Relaxed structures from a DFT study of these cases:
- a 2-atom Al cluster on bare monoclinic HfO2(-111)
- a single Al adatom on bare monoclinic HfO2(-111)
- a 3-atom Al cluster on bare monoclinic HfO2(-111)
- a 4-atom Al cluster on bare monoclinic HfO2(-111)
- a 5-atom Al cluster on bare monoclinic HfO2(-111)
- a 6-atom Al cluster on bare monoclinic HfO2(-111)

They can include metastable forms and reference structures, such as a clean host or a free molecule. Learned potentials proposed many of the starting structures, and made any amorphous part.

A slab (Al6Hf36O72), relaxed in r2SCAN+rVV10 with the first 36 atoms held:
114
Lattice="11.8704 0 0 -4.9449 11.0328 0 0 0 27.3" pbc="T T F"
O 7.924 3.174 2
O 2.319 6.852 2
O -3.286 10.529 2
O 10.59 0.416 2.448
O 4.985 4.093 2.448
O -0.62 7.771 2.448
O 4.385 0.5 2.553
O -1.22 4.177 2.553
O 5.045 7.855 2.553
O 8.164 0.628 2.949
Hf 9.442 2.306 2.904
O 2.559 4.306 2.949
Hf 3.837 5.984 2.904
O -3.046 7.983 2.949
Hf -1.768 9.662 2.904
O 1.771 1.988 3.136
O 8.036 5.665 3.136
O 2.431 9.343 3.136
Hf 3.79 2.556 3.16
Hf -1.815 6.234 3.16
Hf 4.451 9.911 3.16
Hf 6.25 0.095 3.445
Hf 0.579 0.316 3.425
Hf 0.645 3.772 3.445
Hf 6.844 3.994 3.425
Hf 6.91 7.45 3.445
Hf 1.239 7.671 3.425
O 5.826 2.098 3.943
O 0.221 5.776 3.943
O 6.486 9.454 3.943
O -0.571 2.208 4.154
O 5.695 5.886 4.154
O 0.09 9.564 4.154
O 8.513 3.06 4.492
O 2.908 6.738 4.492
O -2.697 10.416 4.492
O 3.721 2.883 5.114
O -1.873 6.557 5.134
O 4.393 10.251 5.14
O 6.634 0.155 5.507
O 1.021 3.851 5.492
O 7.303 7.532 5.506
O 0.225 0.255 5.723
O 6.498 3.953 5.733
O 0.892 7.632 5.732
Hf 5.492 2.031 6.048
Hf -0.109 5.698 6.038
Hf 6.131 9.386 6.037
O 4.227 0.411 6.249
O -1.384 4.098 6.248
O 4.875 7.789 6.211
Hf -0.297 2.247 6.25
Hf 5.984 5.933 6.302
Hf 0.379 9.597 6.309
O 9.654 1.663 6.544
Hf 8.523 3.484 6.504
Hf 2.926 7.201 6.491
O -1.585 9.022 6.544
Hf -2.661 10.86 6.463
O 4.05 5.381 6.56
Hf 2.78 3.802 6.727
Hf -2.833 7.428 6.736
Hf 8.362 0.106 6.766
O 1.742 1.821 7.005
O 8.059 5.481 7.066
O 2.443 9.199 7.071
O 1.626 5.622 7.249
O 7.24 1.921 7.251
O -3.987 9.281 7.296
O 4.467 2.915 7.561
O -1.085 6.587 7.629
O 5.187 10.255 7.659
O -0.297 2.639 8.32
O 6.084 6.468 8.303
O 0.358 9.868 8.358
O 3.217 7.272 8.648
O -2.366 10.95 8.624
O 8.86 3.517 8.686
O 2.383 3.655 8.785
O -3.17 7.335 8.839
O 8.034 0.021 8.865
Hf 1.415 1.708 9.121
Hf 7.731 5.391 9.236
Hf 2.115 9.065 9.265
Hf -3.606 9.331 9.344
O 5.56 1.353 9.438
O 6.466 3.777 9.399
Hf 1.99 5.665 9.438
Hf 7.576 1.973 9.52
O 0.241 0.107 9.628
Hf 4.483 3.188 9.577
Hf -1.133 6.886 9.598
Hf 5.143 10.602 9.626
O 0.047 5.097 9.731
O 0.86 7.456 9.663
O 4.128 5.228 9.787
Hf -1.21 3.451 9.89
Hf 5.021 7.208 9.884
O 6.404 8.805 9.933
Hf -0.602 10.824 9.911
O 9.621 1.569 10.218
O -1.742 8.942 10.218
O -2.332 5.332 10.31
O 3.959 9.063 10.283
O 3.093 1.729 10.368
O 0.588 2.658 10.84
O 6.635 6.149 10.842
O 1.158 10.008 10.824
Al 2.164 2.881 11.729
Al 3.531 5.25 11.736
Al 6.099 5.033 12.148
Al 6.15 0.049 12.241
Al 6.653 2.555 12.482
Al 4.223 1.683 12.771

A slab (Al6Hf36O72), relaxed in r2SCAN+rVV10 with the first 36 atoms held:
114
Lattice="11.8704 0 0 -4.9449 11.0328 0 0 0 27.3" pbc="T T F"
O 7.924 3.174 2
O 2.319 6.852 2
O -3.286 10.529 2
O 10.59 0.416 2.448
O 4.985 4.093 2.448
O -0.62 7.771 2.448
O 4.385 0.5 2.553
O -1.22 4.177 2.553
O 5.045 7.855 2.553
O 8.164 0.628 2.949
Hf 9.442 2.306 2.904
O 2.559 4.306 2.949
Hf 3.837 5.984 2.904
O -3.046 7.983 2.949
Hf -1.768 9.662 2.904
O 1.771 1.988 3.136
O 8.036 5.665 3.136
O 2.431 9.343 3.136
Hf 3.79 2.556 3.16
Hf -1.815 6.234 3.16
Hf 4.451 9.911 3.16
Hf 6.25 0.095 3.445
Hf 0.579 0.316 3.425
Hf 0.645 3.772 3.445
Hf 6.844 3.994 3.425
Hf 6.91 7.45 3.445
Hf 1.239 7.671 3.425
O 5.826 2.098 3.943
O 0.221 5.776 3.943
O 6.486 9.454 3.943
O -0.571 2.208 4.154
O 5.695 5.886 4.154
O 0.09 9.564 4.154
O 8.513 3.06 4.492
O 2.908 6.738 4.492
O -2.697 10.416 4.492
O 3.739 2.879 5.127
O -1.879 6.578 5.131
O 4.392 10.25 5.129
O 6.639 0.185 5.503
O 1.033 3.847 5.5
O 7.296 7.519 5.505
O 0.234 0.272 5.733
O 6.5 3.942 5.725
O 0.883 7.627 5.74
Hf 5.492 2.015 6.029
Hf -0.133 5.713 6.036
Hf 6.151 9.388 6.062
O 4.217 0.431 6.227
O -1.387 4.098 6.185
O 4.881 7.783 6.223
Hf -0.287 2.237 6.278
Hf 5.971 5.922 6.259
Hf 0.383 9.615 6.314
Hf 8.549 3.522 6.47
O 4.026 5.354 6.53
Hf 2.923 7.227 6.489
Hf -2.675 10.851 6.498
O 9.643 1.684 6.575
O -1.557 9.022 6.573
Hf 2.777 3.777 6.708
Hf 8.395 0.061 6.759
Hf -2.83 7.458 6.767
O 1.792 1.819 7.048
O 8.021 5.508 7.05
O 2.416 9.199 7.056
O 7.232 1.924 7.289
O 1.613 5.608 7.268
O -3.974 9.282 7.265
O 4.545 2.928 7.622
O -1.122 6.517 7.639
O 5.159 10.259 7.632
O -0.224 2.709 8.298
O 5.967 6.278 8.304
O 0.364 10.061 8.332
O 8.858 3.601 8.604
O 3.242 7.204 8.592
O -2.395 10.925 8.672
O 2.426 3.689 8.791
O -3.187 7.343 8.871
O 3.076 11.025 8.872
Hf 1.535 1.741 9.21
Hf 7.709 5.418 9.196
Hf 7.603 2.001 9.334
Hf 2.003 5.659 9.321
Hf 1.991 9.155 9.366
O 0.145 0.16 9.521
Hf -3.619 9.362 9.471
Hf 4.511 3.297 9.578
O 6.532 3.814 9.639
O 0.9 7.418 9.632
O 6.288 8.761 9.597
Hf -1.082 6.841 9.667
Hf 5.042 10.51 9.698
O 0.105 5.042 9.817
Hf 4.992 7.169 9.824
O 5.72 1.512 9.884
Hf -1.219 3.418 9.865
Hf -0.554 10.906 10.015
O -1.553 8.861 10.096
O 9.453 1.647 10.213
O 3.323 1.817 10.23
O 3.871 5.284 10.228
O 3.871 8.952 10.328
O 9.483 5.266 10.377
O 0.265 2.357 10.838
O 6.614 6.27 10.792
O 1.016 9.995 10.812
Al 0.08 0.67 11.478
Al -2.029 8.475 11.914
Al 7.412 6.936 12.247
Al -2.109 5.791 12.299
Al -2.66 10.806 12.431
Al 7.06 9.42 12.601

A slab (Al6Hf36O72), relaxed in r2SCAN+rVV10 with the first 36 atoms held:
114
Lattice="11.8704 0 0 -4.9449 11.0328 0 0 0 27.3" pbc="T T F"
O 7.924 3.174 2
O 2.319 6.852 2
O -3.286 10.529 2
O 10.59 0.416 2.448
O 4.985 4.093 2.448
O -0.62 7.771 2.448
O 4.385 0.5 2.553
O -1.22 4.177 2.553
O 5.045 7.855 2.553
O 8.164 0.628 2.949
Hf 9.442 2.306 2.904
O 2.559 4.306 2.949
Hf 3.837 5.984 2.904
O -3.046 7.983 2.949
Hf -1.768 9.662 2.904
O 1.771 1.988 3.136
O 8.036 5.665 3.136
O 2.431 9.343 3.136
Hf 3.79 2.556 3.16
Hf -1.815 6.234 3.16
Hf 4.451 9.911 3.16
Hf 6.25 0.095 3.445
Hf 0.579 0.316 3.425
Hf 0.645 3.772 3.445
Hf 6.844 3.994 3.425
Hf 6.91 7.45 3.445
Hf 1.239 7.671 3.425
O 5.826 2.098 3.943
O 0.221 5.776 3.943
O 6.486 9.454 3.943
O -0.571 2.208 4.154
O 5.695 5.886 4.154
O 0.09 9.564 4.154
O 8.513 3.06 4.492
O 2.908 6.738 4.492
O -2.697 10.416 4.492
O 3.727 2.899 5.139
O -1.875 6.565 5.13
O 4.396 10.236 5.126
O 6.634 0.182 5.498
O 1.032 3.837 5.509
O 7.299 7.532 5.5
O 0.235 0.266 5.725
O 6.493 3.952 5.738
O 0.885 7.625 5.733
Hf 5.466 2.042 6.039
Hf 6.148 9.368 6.028
Hf -0.106 5.705 6.065
O 4.213 0.425 6.191
O -1.38 4.103 6.235
O 4.879 7.787 6.241
Hf -0.289 2.243 6.266
Hf 5.984 5.937 6.32
Hf 0.373 9.596 6.267
O 9.628 1.684 6.533
Hf 8.53 3.542 6.483
Hf 2.918 7.173 6.497
Hf -2.667 10.873 6.469
O 4.05 5.349 6.569
O -1.565 9.03 6.567
Hf 8.376 0.106 6.708
Hf 2.771 3.794 6.784
Hf -2.821 7.418 6.751
O 2.445 9.186 7.028
O 1.761 1.824 7.061
O 8.036 5.512 7.061
O 7.213 1.94 7.277
O 1.628 5.603 7.271
O -3.988 9.264 7.281
O -1.112 6.577 7.636
O 5.213 10.306 7.615
O 4.506 2.86 7.667
O -0.313 2.579 8.317
O 6.019 6.367 8.337
O 0.439 10.083 8.285
O 8.823 3.56 8.609
O 3.219 7.275 8.627
O -2.369 10.895 8.577
O 8.029 0.026 8.786
O 2.408 3.656 8.855
O -3.188 7.334 8.873
Hf 1.48 1.721 9.212
Hf 2.193 9.109 9.205
Hf 7.592 1.987 9.335
Hf 7.613 5.425 9.319
Hf -3.612 9.338 9.333
Hf 2.001 5.7 9.545
O 0.775 7.517 9.536
O 0.004 5.088 9.633
Hf 5.19 10.676 9.568
O 0.283 0.136 9.694
Hf 4.458 3.129 9.684
O 6.488 3.741 9.671
Hf -1.218 6.834 9.673
Hf -1.257 3.483 9.824
O 6.369 8.853 9.84
Hf -0.57 10.762 9.84
O 5.718 1.37 9.89
Hf 4.955 7.279 9.94
O 4.079 5.212 9.998
O 9.482 1.623 10.228
O -1.758 8.986 10.231
O 3.99 9.21 10.202
O 3.245 1.536 10.282
O 9.469 5.279 10.342
O 0.439 2.673 10.824
O 0.928 9.722 10.84
O 6.608 6.288 10.875
Al 0.958 8.018 11.474
Al 1.447 3.64 11.935
Al 3.682 4.953 11.893
Al 3.402 7.445 12.45
Al 6.076 6.152 12.636
Al 1.336 5.936 12.879

A slab (Al6Hf36O72), relaxed in PBEsol with the first 36 atoms held:
114
Lattice="11.8704 0 0 -4.9449 11.0328 0 0 0 27.3" pbc="T T F"
O 7.924 3.174 2
O 2.319 6.852 2
O -3.286 10.529 2
O 10.59 0.416 2.448
O 4.985 4.093 2.448
O -0.62 7.771 2.448
O 4.385 0.5 2.553
O -1.22 4.177 2.553
O 5.045 7.855 2.553
O 8.164 0.628 2.949
Hf 9.442 2.306 2.904
O 2.559 4.306 2.949
Hf 3.837 5.984 2.904
O -3.046 7.983 2.949
Hf -1.768 9.662 2.904
O 1.771 1.988 3.136
O 8.036 5.665 3.136
O 2.431 9.343 3.136
Hf 3.79 2.556 3.16
Hf -1.815 6.234 3.16
Hf 4.451 9.911 3.16
Hf 6.25 0.095 3.445
Hf 0.579 0.316 3.425
Hf 0.645 3.772 3.445
Hf 6.844 3.994 3.425
Hf 6.91 7.45 3.445
Hf 1.239 7.671 3.425
O 5.826 2.098 3.943
O 0.221 5.776 3.943
O 6.486 9.454 3.943
O -0.571 2.208 4.154
O 5.695 5.886 4.154
O 0.09 9.564 4.154
O 8.513 3.06 4.492
O 2.908 6.738 4.492
O -2.697 10.416 4.492
O 3.737 2.879 5.127
O -1.88 6.575 5.131
O 4.392 10.25 5.128
O 6.637 0.186 5.501
O 1.031 3.849 5.499
O 7.294 7.52 5.503
O 0.234 0.271 5.729
O 6.501 3.941 5.723
O 0.885 7.625 5.737
Hf 5.488 2.01 6.023
Hf -0.136 5.709 6.029
Hf 6.15 9.383 6.054
O 4.214 0.428 6.222
O -1.391 4.095 6.184
O 4.875 7.78 6.213
Hf -0.283 2.239 6.277
Hf 5.973 5.925 6.257
Hf 0.384 9.617 6.309
Hf 8.543 3.519 6.469
O 4.028 5.354 6.538
Hf 2.918 7.224 6.489
Hf -2.682 10.85 6.498
O 9.645 1.683 6.58
O -1.557 9.023 6.572
Hf 2.776 3.776 6.714
Hf 8.396 0.062 6.759
Hf -2.83 7.462 6.768
O 8.015 5.508 7.049
O 1.785 1.819 7.05
O 2.412 9.199 7.054
O 7.232 1.921 7.283
O 1.614 5.604 7.268
O -3.976 9.28 7.262
O 4.538 2.922 7.616
O -1.124 6.517 7.632
O 5.156 10.248 7.628
O -0.221 2.718 8.295
O 5.972 6.307 8.3
O 0.364 10.065 8.327
O 8.854 3.603 8.603
O 3.238 7.209 8.595
O -2.393 10.927 8.666
O 2.425 3.684 8.797
O -3.186 7.347 8.868
O 3.075 11.027 8.868
Hf 1.531 1.733 9.22
Hf 7.707 5.42 9.19
Hf 7.604 2.005 9.326
Hf 2.006 5.661 9.318
Hf 1.988 9.152 9.36
O 0.136 0.159 9.5
Hf -3.612 9.367 9.469
Hf 4.507 3.295 9.57
O 6.525 3.815 9.618
O 0.899 7.418 9.636
O 6.295 8.767 9.635
Hf -1.085 6.842 9.655
Hf 5.036 10.509 9.687
O 0.106 5.05 9.832
Hf 4.993 7.17 9.826
O 5.723 1.52 9.894
Hf -1.22 3.425 9.854
Hf -0.551 10.907 10.003
O -1.543 8.862 10.079
O 9.453 1.65 10.211
O 3.327 1.81 10.238
O 3.873 5.284 10.219
O 3.87 8.956 10.323
O 9.481 5.27 10.371
O 0.255 2.371 10.834
O 6.607 6.251 10.789
O 1.011 9.993 10.807
Al 0.033 0.679 11.471
Al -2.023 8.48 11.912
Al 7.423 6.923 12.243
Al -2.086 5.791 12.307
Al -2.683 10.822 12.369
Al 7.049 9.408 12.577

A slab (Al6Hf36O72), relaxed in rev-vdW-DF2 with the first 36 atoms held:
114
Lattice="11.8704 0 0 -4.9449 11.0328 0 0 0 27.3" pbc="T T F"
O 7.924 3.174 2
O 2.319 6.852 2
O -3.286 10.529 2
O 10.59 0.416 2.448
O 4.985 4.093 2.448
O -0.62 7.771 2.448
O 4.385 0.5 2.553
O -1.22 4.177 2.553
O 5.045 7.855 2.553
O 8.164 0.628 2.949
Hf 9.442 2.306 2.904
O 2.559 4.306 2.949
Hf 3.837 5.984 2.904
O -3.046 7.983 2.949
Hf -1.768 9.662 2.904
O 1.771 1.988 3.136
O 8.036 5.665 3.136
O 2.431 9.343 3.136
Hf 3.79 2.556 3.16
Hf -1.815 6.234 3.16
Hf 4.451 9.911 3.16
Hf 6.25 0.095 3.445
Hf 0.579 0.316 3.425
Hf 0.645 3.772 3.445
Hf 6.844 3.994 3.425
Hf 6.91 7.45 3.445
Hf 1.239 7.671 3.425
O 5.826 2.098 3.943
O 0.221 5.776 3.943
O 6.486 9.454 3.943
O -0.571 2.208 4.154
O 5.695 5.886 4.154
O 0.09 9.564 4.154
O 8.513 3.06 4.492
O 2.908 6.738 4.492
O -2.697 10.416 4.492
O 3.733 2.878 5.142
O -1.884 6.578 5.146
O 4.388 10.251 5.143
O 6.642 0.187 5.516
O 1.036 3.849 5.513
O 7.3 7.521 5.518
O 0.231 0.269 5.749
O 6.497 3.938 5.743
O 0.881 7.623 5.757
Hf 5.489 2.012 6.045
Hf -0.135 5.712 6.05
Hf 6.149 9.386 6.077
O 4.211 0.427 6.247
O -1.393 4.096 6.202
O 4.874 7.779 6.236
Hf -0.284 2.239 6.3
Hf 5.973 5.924 6.28
Hf 0.385 9.616 6.337
Hf 8.541 3.514 6.489
Hf 2.916 7.218 6.511
Hf -2.684 10.843 6.519
O 9.643 1.678 6.598
O 4.026 5.348 6.554
O -1.558 9.017 6.594
Hf 2.774 3.767 6.743
Hf 8.394 0.052 6.789
Hf -2.834 7.453 6.799
O 1.784 1.814 7.08
O 8.016 5.506 7.08
O 2.413 9.194 7.084
O 7.223 1.915 7.323
O 1.605 5.598 7.307
O -3.982 9.273 7.303
O 4.543 2.913 7.663
O -1.119 6.508 7.675
O 5.159 10.242 7.67
O -0.235 2.706 8.338
O 5.962 6.287 8.343
O 0.359 10.054 8.374
O 8.854 3.598 8.636
O 3.243 7.203 8.631
O -2.388 10.921 8.708
O 2.424 3.679 8.839
O -3.187 7.341 8.922
O 3.073 11.018 8.915
Hf 7.706 5.413 9.241
Hf 1.52 1.728 9.266
Hf 7.596 1.998 9.379
Hf 2.001 5.655 9.372
Hf 1.986 9.148 9.419
Hf -3.614 9.363 9.532
O 0.137 0.15 9.556
Hf 4.497 3.285 9.633
O 6.521 3.81 9.694
Hf -1.094 6.83 9.711
O 0.894 7.412 9.692
O 6.292 8.758 9.692
Hf 5.037 10.505 9.751
O 5.711 1.505 9.948
Hf -1.229 3.413 9.919
O 0.102 5.037 9.89
Hf 4.989 7.159 9.887
Hf -0.564 10.895 10.069
O -1.552 8.851 10.161
O 9.436 1.648 10.284
O 3.306 1.806 10.318
O 3.862 5.279 10.3
O 9.471 5.258 10.441
O 3.865 8.945 10.401
O 0.26 2.357 10.9
O 6.622 6.259 10.858
O 1.012 9.985 10.88
Al 0.035 0.671 11.578
Al -1.983 8.452 12.015
Al -2.067 5.724 12.419
Al 7.408 6.876 12.361
Al -2.685 10.789 12.488
Al 7.037 9.384 12.718

A slab (Al6Hf36O72), relaxed in PBEsol with the first 36 atoms held:
114
Lattice="11.8704 0 0 -4.9449 11.0328 0 0 0 27.3" pbc="T T F"
O 7.924 3.174 2
O 2.319 6.852 2
O -3.286 10.529 2
O 10.59 0.416 2.448
O 4.985 4.093 2.448
O -0.62 7.771 2.448
O 4.385 0.5 2.553
O -1.22 4.177 2.553
O 5.045 7.855 2.553
O 8.164 0.628 2.949
Hf 9.442 2.306 2.904
O 2.559 4.306 2.949
Hf 3.837 5.984 2.904
O -3.046 7.983 2.949
Hf -1.768 9.662 2.904
O 1.771 1.988 3.136
O 8.036 5.665 3.136
O 2.431 9.343 3.136
Hf 3.79 2.556 3.16
Hf -1.815 6.234 3.16
Hf 4.451 9.911 3.16
Hf 6.25 0.095 3.445
Hf 0.579 0.316 3.425
Hf 0.645 3.772 3.445
Hf 6.844 3.994 3.425
Hf 6.91 7.45 3.445
Hf 1.239 7.671 3.425
O 5.826 2.098 3.943
O 0.221 5.776 3.943
O 6.486 9.454 3.943
O -0.571 2.208 4.154
O 5.695 5.886 4.154
O 0.09 9.564 4.154
O 8.513 3.06 4.492
O 2.908 6.738 4.492
O -2.697 10.416 4.492
O 3.725 2.895 5.138
O -1.874 6.564 5.13
O 4.395 10.235 5.127
O 6.631 0.183 5.498
O 1.029 3.837 5.507
O 7.297 7.533 5.499
O 0.236 0.264 5.722
O 6.495 3.95 5.734
O 0.885 7.623 5.728
Hf 5.462 2.038 6.033
Hf 6.144 9.362 6.022
Hf -0.109 5.7 6.057
O 4.211 0.422 6.192
O -1.385 4.1 6.226
O 4.876 7.784 6.237
Hf -0.287 2.244 6.263
Hf 5.986 5.938 6.318
Hf 0.375 9.596 6.266
O 9.629 1.683 6.538
Hf 8.525 3.539 6.483
Hf 2.911 7.172 6.495
Hf -2.672 10.869 6.469
O 4.049 5.351 6.565
O -1.565 9.03 6.568
Hf 8.376 0.106 6.713
Hf 2.771 3.797 6.785
Hf -2.82 7.418 6.753
O 2.438 9.185 7.03
O 1.756 1.823 7.061
O 8.032 5.511 7.06
O 7.213 1.936 7.275
O 1.627 5.6 7.268
O -3.987 9.26 7.277
O -1.115 6.566 7.634
O 5.207 10.298 7.611
O 4.505 2.865 7.661
O -0.309 2.602 8.31
O 6.022 6.37 8.334
O 0.438 10.086 8.284
O 8.816 3.56 8.61
O 3.224 7.277 8.62
O -2.373 10.899 8.58
O 8.028 0.019 8.788
O 2.405 3.657 8.852
O -3.189 7.334 8.87
Hf 1.478 1.721 9.207
Hf 2.19 9.103 9.208
Hf 7.591 1.986 9.33
Hf 7.608 5.42 9.315
Hf -3.611 9.341 9.327
Hf 2.005 5.704 9.537
O 0.771 7.51 9.511
Hf 5.184 10.67 9.562
O 0.275 0.135 9.677
Hf 4.454 3.128 9.678
O 6.486 3.737 9.681
O 0.01 5.087 9.667
Hf -1.222 6.83 9.667
Hf -1.259 3.482 9.822
O 6.368 8.858 9.846
Hf -0.572 10.762 9.835
O 5.714 1.372 9.885
Hf 4.959 7.279 9.931
O 4.081 5.217 9.978
O 9.479 1.619 10.219
O -1.76 8.986 10.228
O 3.989 9.202 10.221
O 3.241 1.541 10.285
O 9.467 5.278 10.336
O 0.422 2.654 10.82
O 0.918 9.722 10.836
O 6.609 6.287 10.873
Al 0.935 8.004 11.461
Al 1.458 3.649 11.9
Al 3.697 4.968 11.887
Al 3.398 7.472 12.418
Al 6.065 6.182 12.647
Al 1.352 5.936 12.892

A slab (Al6Hf36O72), relaxed in rev-vdW-DF2 with the first 36 atoms held:
114
Lattice="11.8704 0 0 -4.9449 11.0328 0 0 0 27.3" pbc="T T F"
O 7.924 3.174 2
O 2.319 6.852 2
O -3.286 10.529 2
O 10.59 0.416 2.448
O 4.985 4.093 2.448
O -0.62 7.771 2.448
O 4.385 0.5 2.553
O -1.22 4.177 2.553
O 5.045 7.855 2.553
O 8.164 0.628 2.949
Hf 9.442 2.306 2.904
O 2.559 4.306 2.949
Hf 3.837 5.984 2.904
O -3.046 7.983 2.949
Hf -1.768 9.662 2.904
O 1.771 1.988 3.136
O 8.036 5.665 3.136
O 2.431 9.343 3.136
Hf 3.79 2.556 3.16
Hf -1.815 6.234 3.16
Hf 4.451 9.911 3.16
Hf 6.25 0.095 3.445
Hf 0.579 0.316 3.425
Hf 0.645 3.772 3.445
Hf 6.844 3.994 3.425
Hf 6.91 7.45 3.445
Hf 1.239 7.671 3.425
O 5.826 2.098 3.943
O 0.221 5.776 3.943
O 6.486 9.454 3.943
O -0.571 2.208 4.154
O 5.695 5.886 4.154
O 0.09 9.564 4.154
O 8.513 3.06 4.492
O 2.908 6.738 4.492
O -2.697 10.416 4.492
O -1.878 6.565 5.144
O 4.391 10.233 5.142
O 3.721 2.898 5.154
O 6.636 0.185 5.512
O 1.036 3.839 5.521
O 7.301 7.535 5.512
O 0.232 0.262 5.743
O 0.883 7.622 5.749
O 6.49 3.947 5.755
Hf 6.145 9.366 6.043
Hf 5.463 2.041 6.054
Hf -0.109 5.703 6.08
O 4.208 0.422 6.212
O -1.387 4.1 6.249
Hf -0.287 2.244 6.287
Hf 5.987 5.939 6.343
O 4.873 7.784 6.259
Hf 0.374 9.597 6.289
Hf 8.522 3.533 6.503
Hf 2.91 7.166 6.518
Hf -2.675 10.865 6.489
O 9.627 1.676 6.557
O 4.048 5.343 6.589
O -1.567 9.026 6.586
Hf 8.373 0.095 6.741
Hf 2.768 3.787 6.817
Hf -2.821 7.41 6.781
O 1.756 1.821 7.094
O 8.033 5.508 7.085
O 2.437 9.181 7.061
O 7.206 1.929 7.316
O 1.621 5.595 7.309
O -3.996 9.256 7.318
O 4.506 2.849 7.706
O -1.112 6.56 7.675
O 5.21 10.289 7.656
O 0.426 10.077 8.325
O -0.32 2.585 8.352
O 6.014 6.362 8.375
O 8.822 3.556 8.644
O -2.371 10.895 8.615
O 3.225 7.273 8.663
O 8.027 0.012 8.833
O 2.407 3.651 8.907
O -3.191 7.327 8.915
Hf 1.472 1.718 9.26
Hf 2.181 9.095 9.257
Hf 7.589 1.98 9.384
Hf 7.606 5.419 9.367
Hf -3.619 9.334 9.381
Hf 2.004 5.695 9.6
O 0.771 7.505 9.579
Hf 5.176 10.66 9.623
O 0.27 0.131 9.747
Hf 4.453 3.121 9.736
O 6.485 3.734 9.739
O 0.005 5.082 9.718
Hf -1.224 6.827 9.726
O 5.713 1.36 9.948
Hf -1.264 3.472 9.883
O 6.359 8.844 9.905
Hf -0.578 10.753 9.899
Hf 4.949 7.264 10.003
O 4.082 5.208 10.062
O 9.47 1.614 10.296
O -1.776 8.984 10.306
O 3.972 9.197 10.301
O 3.231 1.533 10.358
O 9.461 5.269 10.413
O 0.427 2.657 10.886
O 6.619 6.282 10.936
O 0.924 9.714 10.904
Al 0.937 7.995 11.557
Al 1.455 3.614 12.024
Al 3.71 4.954 11.985
Al 3.411 7.477 12.532
Al 6.157 6.155 12.743
Al 1.351 5.926 13.016
